Relaxed structures: I41/amd HfSiO4(110) on P42/mnm SnO2(101)

2 cells of HfSiO4(110) on 2 of SnO2(101), with [001] along [10-1]; the film is strained by +2.5% and −3.9% in the plane and +0.4% along its normal. The learned potential PET-MAD placed the film on the substrate, for up to three pairs of terminations. DFT then relaxed up to 6 Å on each side of the interface, with the rest of the substrate held and the rest of the film rigid, and the same atoms of each slab alone.

The interface (16 Hf, 120 O, 16 Si and 28 Sn atoms), relaxed in r2SCAN+rVV10:
180
Lattice="0 5.7317 0 -9.5039 0 0 0 0 50.4" pbc="T T F"
O -8.627 0.989 6.902
O -3.876 0.989 6.902
O -8.009 3.851 6.9
O -3.257 3.851 6.9
Sn -7.309 2.227 7.774
Sn -2.557 2.227 7.774
Sn -9.322 5.092 7.774
Sn -4.57 5.092 7.774
O -6.218 0.513 8.472
O -1.466 0.513 8.472
O -5.663 3.379 8.475
O -0.911 3.379 8.475
O -8.049 2.027 9.655
O -3.297 2.027 9.655
O -8.584 4.892 9.656
O -3.832 4.892 9.656
Sn -7.097 0.357 10.381
Sn -2.345 0.357 10.381
Sn -4.784 3.222 10.382
Sn -0.032 3.222 10.382
O -5.679 1.568 11.202
O -0.927 1.568 11.202
O -6.204 4.433 11.2
O -1.452 4.433 11.2
O -8.052 0.232 12.229
O -3.3 0.232 12.229
O -8.58 3.098 12.229
O -3.828 3.098 12.229
Sn -4.752 1.436 13.042
Sn 0 1.436 13.042
Sn -7.128 4.302 13.042
Sn -2.376 4.302 13.042
O -6.204 2.64 13.854
O -1.452 2.64 13.854
O -5.676 5.506 13.854
O -0.923 5.506 13.854
O -8.58 1.306 14.886
O -3.828 1.306 14.886
O -8.052 4.172 14.886
O -3.3 4.172 14.886
Sn -7.128 2.51 15.699
Sn -2.376 2.51 15.699
Sn -4.752 5.376 15.699
Sn 0 5.376 15.699
O -6.204 0.848 16.511
O -1.452 0.848 16.511
O -5.676 3.714 16.511
O -0.923 3.714 16.511
O -8.052 2.38 17.543
O -3.3 2.38 17.543
O -8.58 5.246 17.543
O -3.828 5.246 17.543
Sn -7.128 0.718 18.356
Sn -2.376 0.718 18.356
Sn -4.752 3.584 18.356
Sn 0 3.584 18.356
O -5.676 1.922 19.168
O -0.923 1.922 19.168
O -6.204 4.788 19.168
O -1.452 4.788 19.168
O -8.092 0.553 20.166
O -3.317 0.559 20.184
O -8.554 3.428 20.168
O -3.792 3.45 20.167
Sn -9.473 1.815 21.02
Sn -4.721 1.84 20.998
Sn -7.151 4.638 20.998
Sn -2.362 4.635 21.013
O -5.751 0.208 21.745
O -0.981 0.19 21.815
O -6.125 3.07 21.896
O -1.352 3.055 21.919
O -8.407 1.556 22.783
O -3.715 1.596 22.76
O -3.319 4.427 22.826
O -8.12 4.46 22.793
Sn -4.808 5.676 23.469
Sn -0.008 5.718 23.564
Sn -2.377 2.815 23.765
Sn -7.108 2.874 23.77
O -5.829 4.285 24.55
O -5.866 1.426 24.645
O -1.168 1.398 24.568
O -1.073 4.232 24.71
O -3.868 0.176 25.18
O -8.473 2.978 25.228
O -3.636 2.814 25.445
O -8.563 5.661 25.408
Si -4.664 1.578 25.96
Si -9.448 4.389 26.047
Hf -0.054 1.571 26.402
Hf -4.77 4.449 26.415
O -5.676 2.618 26.89
O -0.946 5.464 26.978
O -4.245 0.646 27.337
O -9.058 3.467 27.373
O -1.695 1.985 27.596
O -6.439 4.829 27.591
O -8.032 1.214 27.73
O -3.3 4.091 27.781
Hf -2.449 0.174 28.516
Hf -7.191 3.023 28.517
Si -7.155 0.16 28.577
Si -2.405 3.034 28.602
O -6.258 1.205 29.391
O -1.509 4.069 29.422
O -3.237 2.007 29.496
O -7.993 4.867 29.471
O -0.894 0.587 29.963
O -8.632 2.629 30.034
O -5.649 3.449 29.96
O -3.892 5.503 30.038
Hf -4.79 1.599 30.881
Si -0.037 1.6 30.877
Si -4.789 4.466 30.877
Hf -0.038 4.465 30.881
O -8.7 0.558 31.767
O -0.883 2.642 31.762
O -3.948 3.424 31.767
O -5.635 5.508 31.762
O -3.259 1.21 32.322
O -6.325 1.991 32.317
O -8.011 4.076 32.322
O -1.573 4.857 32.317
Hf -7.165 0.169 33.203
Si -2.414 0.168 33.208
Si -7.166 3.034 33.208
Hf -2.413 3.034 33.203
O -1.547 1.204 34.082
O -8.029 1.996 34.086
O -6.299 4.07 34.082
O -3.277 4.862 34.086
O -5.652 0.563 34.652
O -3.922 2.637 34.656
O -0.9 3.429 34.652
O -8.674 5.503 34.656
Si -4.789 1.6 35.53
Hf -0.038 1.599 35.534
Hf -4.79 4.465 35.534
Si -0.037 4.466 35.53
O -3.948 0.558 36.42
O -5.635 2.642 36.416
O -8.7 3.424 36.42
O -0.883 5.508 36.416
O -8.011 1.21 36.975
O -1.573 1.991 36.971
O -3.259 4.076 36.975
O -6.325 4.857 36.971
Si -7.166 0.168 37.861
Hf -2.413 0.169 37.856
Hf -7.165 3.034 37.856
Si -2.414 3.034 37.861
O -6.294 1.197 38.736
O -3.283 2.003 38.739
O -1.542 4.063 38.736
O -8.035 4.869 38.739
O -0.905 0.563 39.309
O -8.67 2.637 39.312
O -5.657 3.429 39.309
O -3.918 5.503 39.312
Hf -4.79 1.599 40.214
Si -0.037 1.6 40.166
Si -4.789 4.466 40.166
Hf -0.038 4.465 40.214
O -8.646 0.568 41.024
O -0.934 2.631 41.022
O -3.894 3.434 41.024
O -5.686 5.497 41.022
O -3.401 1.109 41.744
O -6.185 2.092 41.737
O -8.153 3.975 41.744
O -1.433 4.958 41.737
Hf -7.165 0.166 42.395
Hf -2.413 3.032 42.395
Si -2.413 0.167 42.704
Si -7.165 3.033 42.704
O -1.793 1.448 43.496
O -7.781 1.751 43.5
O -6.545 4.314 43.496
O -3.029 4.617 43.5

The strained slab of I41/amd HfSiO4(110) alone (16 Hf, 64 O and 16 Si atoms), relaxed in r2SCAN+rVV10:
96
Lattice="0 5.7317 0 -9.5039 0 0 0 0 32" pbc="T T F"
O -8.896 0.013 6.888
O -5.418 0.326 6.886
O -4.144 2.879 6.888
O -0.665 3.192 6.885
Si -4.782 1.603 7.671
Si -0.03 4.468 7.67
Hf -0.031 1.603 7.969
Hf -4.782 4.468 7.969
O -3.8 0.656 8.63
O -5.768 2.549 8.626
O -8.552 3.522 8.629
O -1.016 5.415 8.626
O -1.513 1.999 9.348
O -6.265 4.864 9.348
O -8.053 1.207 9.35
O -3.301 4.072 9.35
Si -7.159 0.17 10.203
Hf -2.406 0.17 10.161
Hf -7.158 3.036 10.161
Si -2.407 3.035 10.203
O -6.284 1.205 11.056
O -3.279 2 11.059
O -1.532 4.071 11.056
O -8.031 4.866 11.059
O -0.9 0.571 11.631
O -8.662 2.634 11.634
O -5.652 3.437 11.631
O -3.91 5.5 11.634
Hf -4.783 1.602 12.512
Si -0.03 1.603 12.508
Si -4.782 4.469 12.508
Hf -0.031 4.468 12.512
O -8.693 0.561 13.398
O -0.876 2.645 13.394
O -3.941 3.426 13.398
O -5.628 5.51 13.394
O -6.318 1.994 13.949
O -1.566 4.86 13.949
O -3.252 1.212 13.953
O -8.004 4.078 13.953
Hf -7.158 0.171 14.834
Si -2.407 0.17 14.839
Si -7.159 3.036 14.839
Hf -2.406 3.037 14.834
O -1.54 1.207 15.714
O -8.022 1.998 15.717
O -6.292 4.073 15.714
O -3.27 4.864 15.717
O -5.645 0.565 16.284
O -3.915 2.64 16.288
O -0.893 3.431 16.284
O -8.667 5.506 16.288
Si -4.782 1.603 17.162
Hf -0.031 1.602 17.166
Hf -4.783 4.468 17.166
Si -0.03 4.469 17.162
O -5.628 2.645 18.047
O -0.876 5.51 18.047
O -3.941 0.561 18.051
O -8.693 3.426 18.051
O -8.004 1.212 18.607
O -1.566 1.994 18.602
O -3.252 4.078 18.607
O -6.318 4.86 18.602
Si -7.159 0.17 19.492
Hf -2.406 0.171 19.488
Hf -7.158 3.037 19.488
Si -2.407 3.036 19.492
O -6.287 1.2 20.368
O -3.277 2.006 20.37
O -1.535 4.066 20.368
O -8.029 4.872 20.37
O -0.898 0.566 20.94
O -8.663 2.64 20.943
O -5.65 3.432 20.94
O -3.911 5.506 20.943
Hf -4.783 1.602 21.846
Si -0.03 1.603 21.797
Si -4.782 4.468 21.797
Hf -0.031 4.468 21.846
O -8.639 0.57 22.656
O -0.927 2.634 22.653
O -3.887 3.436 22.656
O -5.679 5.5 22.653
O -3.394 1.112 23.375
O -6.178 2.094 23.369
O -8.146 3.978 23.375
O -1.426 4.96 23.369
Hf -7.158 0.169 24.026
Hf -2.406 3.035 24.026
Si -2.407 0.17 24.336
Si -7.159 3.035 24.336
O -1.786 1.451 25.127
O -7.774 1.754 25.131
O -6.538 4.316 25.127
O -3.022 4.62 25.131
